Relaxed crystal structures

PuCo2B2 (I4/mmm), relaxed in PBEsol:
{"group": "I4/mmm", "cell": {"a": 3.475, "c": 9.403}, "sites": [["Pu", "2a", 0, 0, 0], ["Co", "4d", 0, 0.5, 0.25], ["B", "4e", 0, 0, 0.3539]]}

MnCo3B4 (P21/m), relaxed in r2SCAN:
{"group": "P2_1/m", "cell": {"a": 7.867, "b": 3.011, "c": 5.266, "beta": 90.54}, "sites": [["Mn", "2e", 0.0621, 0.25, 0.1699], ["Co", "2e", 0.5583, 0.25, 0.1857], ["Co", "2e", 0.1878, 0.25, 0.6864], ["Co", "2e", 0.6878, 0.25, 0.6765], ["B", "2e", 0.32, 0.25, 0.034], ["B", "2e", 0.798, 0.25, 0.035], ["B", "2e", 0.439, 0.25, 0.535], ["B", "2e", 0.9379, 0.25, 0.5306]]}
